Relaxed crystal structures

Na2Pb3Cl8 (C2/m), relaxed in r2SCAN+rVV10:
{"group": "C2/m", "cell": {"a": 12.79, "b": 8.356, "c": 7.129, "beta": 91.91}, "sites": [["Na", "4i", 0.2841, 0, 0.9922], ["Pb", "2a", 0, 0, 0], ["Pb", "4h", 0, 0.2524, 0.5], ["Cl", "4i", 0.1356, 0, 0.3275], ["Cl", "4i", 0.3871, 0, 0.663], ["Cl", "8j", 0.1358, 0.2313, 0.8349]]}

Na2TiCl6 (P-3m1), relaxed in r2SCAN+rVV10:
{"group": "P-3m1", "cell": {"a": 11.281, "c": 5.816}, "sites": [["Ti", "1a", 0, 0, 0], ["Ti", "2d", "1/3", "2/3", 0.5001], ["Na", "6g", 0.3384, 0, 0], ["Cl", "6i", 0.098, 0.902, 0.7644], ["Cl", "6i", 0.2339, 0.7661, 0.2746], ["Cl", "6i", 0.4325, 0.5675, 0.7307]]}

NaIn3Cl4 (R3m), relaxed in r2SCAN+rVV10:
{"group": "R3m", "cell": {"a": 7.952, "c": 12.004}, "sites": [["Na", "3a", 0, 0, 0.01], ["In", "9b", 0.524, 0.476, -0.0258], ["Cl", "3a", 0, 0, 0.417], ["Cl", "9b", 0.5024, 0.4976, 0.5137]]}

NaTl3Cl4 (R3m), relaxed in r2SCAN+rVV10:
{"group": "R3m", "cell": {"a": 8.503, "c": 11.323}, "sites": [["Na", "3a", 0, 0, 0.01], ["Tl", "9b", 0.518, 0.482, -0.0307], ["Cl", "3a", 0, 0, 0.4206], ["Cl", "9b", 0.5044, 0.4956, 0.4905]]}

Na2SnSCl2 (Imm2), relaxed in r2SCAN+rVV10:
{"group": "Imm2", "cell": {"a": 3.995, "b": 17.201, "c": 4.102}, "sites": [["Na", "4d", 0, 0.335, 0], ["Sn", "2a", 0, 0, 0.0098], ["S", "2b", 0, 0.5, 0.9337], ["Cl", "4d", 0, 0.1728, 0.0002]]}

NaInCl2 (R-3m), relaxed in r2SCAN+rVV10:
{"group": "R-3m", "cell": {"a": 4.038, "c": 22.063}, "sites": [["Na", "3a", 0, 0, 0], ["In", "3b", 0, 0, 0.5], ["Cl", "6c", 0, 0, 0.2631]]}

NaInCl2 (Cm), relaxed in r2SCAN+rVV10:
{"group": "Cm", "cell": {"a": 6.839, "b": 11.894, "c": 8.125, "beta": 106.55}, "sites": [["Na", "2a", 0, 0, 0], ["Na", "4b", 0.0136, 0.333, 0.0019], ["In", "2a", 0.4832, 0, 0.4213], ["In", "4b", 0.0222, 0.1664, 0.5445], ["Cl", "2a", 0.2569, 0, 0.7907], ["Cl", "2a", 0.7333, 0, 0.1973], ["Cl", "4b", 0.2469, 0.1612, 0.2], ["Cl", "4b", 0.2787, 0.326, 0.7935]]}

CsNa2Ge2Cl7 (Fmm2), relaxed in r2SCAN:
{"group": "Fmm2", "cell": {"a": 7.889, "b": 21.775, "c": 7.866}, "sites": [["Cs", "4a", 0, 0, 0], ["Na", "8b", 0.25, 0.25, 0.2419], ["Ge", "8c", 0, 0.1196, 0.4825], ["Cl", "4a", 0, 0, 0.5064], ["Cl", "8c", 0, 0.2451, 0.4906], ["Cl", "16e", 0.2198, 0.1188, 0.28]]}

CsNa2Sn2Cl7 (Fmm2), relaxed in r2SCAN:
{"group": "Fmm2", "cell": {"a": 8.142, "b": 22.484, "c": 7.98}, "sites": [["Cs", "4a", 0, 0, 0], ["Na", "8b", 0.25, 0.25, 0.234], ["Sn", "8c", 0, 0.1226, 0.489], ["Cl", "4a", 0, 0, 0.4765], ["Cl", "8c", 0, 0.2487, 0.4814], ["Cl", "16e", 0.2257, 0.1225, 0.2598]]}

Na2SnCl4 (Fmm2), relaxed in r2SCAN+rVV10:
{"group": "Fmm2", "cell": {"a": 8.133, "b": 11.282, "c": 7.935}, "sites": [["Na", "8b", 0.25, 0.25, 0.237], ["Sn", "4a", 0, 0, 0.4971], ["Cl", "8c", 0, 0.2495, 0.4844], ["Cl", "8d", 0.2226, 0, 0.2648]]}

Na2SnBrCl3 (Imm2), relaxed in r2SCAN+rVV10:
{"group": "Imm2", "cell": {"a": 5.775, "b": 11.576, "c": 5.661}, "sites": [["Na", "4d", 0, 0.2428, 0], ["Sn", "2a", 0, 0, 0.4917], ["Br", "2b", 0, 0.5, 0.0012], ["Cl", "2a", 0, 0, 0.9516], ["Cl", "4d", 0, 0.244, 0.502]]}

Na2GeBrCl3 (Cm), relaxed in r2SCAN+rVV10:
{"group": "Im", "cell": {"a": 5.643, "b": 11.465, "c": 5.545, "beta": 89.93}, "sites": [["Ge", "2a", 0, 0, 0], ["Br", "2a", 0.5523, 0, 0.0272], ["Cl", "2a", 0.0163, 0, 0.5748], ["Cl", "4b", 0.0082, 0.2346, 0.0079], ["Na", "4b", 0.5083, 0.257, 0.0079]]}

Na4SnGeBr2Cl6 (Cm), relaxed in r2SCAN+rVV10:
{"group": "Cm", "cell": {"a": 7.969, "b": 11.509, "c": 8.023, "beta": 90.87}, "sites": [["Sn", "2a", 0, 0, 0], ["Ge", "2a", 0.4908, 0, 0.4975], ["Br", "2a", 0.2706, 0, 0.7303], ["Br", "2a", 0.7657, 0, 0.2481], ["Cl", "2a", 0.2843, 0, 0.2809], ["Cl", "2a", 0.7732, 0, 0.7703], ["Cl", "4b", 0.9931, 0.2447, 0.9986], ["Cl", "4b", 0.4958, 0.2339, 0.4982], ["Na", "4b", 0.2453, 0.2588, 0.7461], ["Na", "4b", 0.7452, 0.2556, 0.2511]]}

Na4SnGeBr2Cl6 (Pm), relaxed in r2SCAN+rVV10:
{"group": "Pm", "cell": {"a": 7.274, "b": 3.992, "c": 12.236, "beta": 96.62}, "sites": [["Sn", "1a", 0.015, 0, 0.014], ["Ge", "1a", 0.423, 0, 0.5065], ["Cl", "1b", 0.301, 0.5, 0.0246], ["Cl", "1b", 0.7688, 0.5, 0.9367], ["Br", "1b", 0.174, 0.5, 0.5554], ["Br", "1b", 0.6762, 0.5, 0.4672], ["Cl", "1a", 0.7791, 0, 0.2147], ["Cl", "1a", 0.0891, 0, 0.8036], ["Cl", "1a", 0.2737, 0, 0.2919], ["Cl", "1a", 0.5694, 0, 0.7105], ["Na", "1b", 0.0018, 0.5, 0.3189], ["Na", "1b", 0.846, 0.5, 0.7119], ["Na", "1b", 0.5177, 0.5, 0.2204], ["Na", "1b", 0.3763, 0.5, 0.8108]]}

Na4SnGeBr2Cl6 (P1), relaxed in r2SCAN+rVV10:
{"group": "P1", "cell": {"a": 7.535, "b": 4.035, "c": 11.971, "alpha": 90.34, "beta": 83.59, "gamma": 89.76}, "sites": [["Ge", "1a", 0.03, 0.11, 0.985], ["Sn", "1a", 0.4379, 0.0737, 0.4984], ["Cl", "1a", 0.2674, 0.5095, 0.0212], ["Cl", "1a", 0.7949, 0.5172, 0.9624], ["Br", "1a", 0.1484, 0.5794, 0.494], ["Br", "1a", 0.7015, 0.5727, 0.4379], ["Cl", "1a", 0.9241, 0.0762, 0.2002], ["Cl", "1a", 0.153, 0.0889, 0.7654], ["Cl", "1a", 0.4143, 0.0692, 0.2702], ["Cl", "1a", 0.6446, 0.0661, 0.7199], ["Na", "1a", 0.1535, 0.5736, 0.2551], ["Na", "1a", 0.9018, 0.5714, 0.7049], ["Na", "1a", 0.6618, 0.5702, 0.1953], ["Na", "1a", 0.4173, 0.5734, 0.801]]}
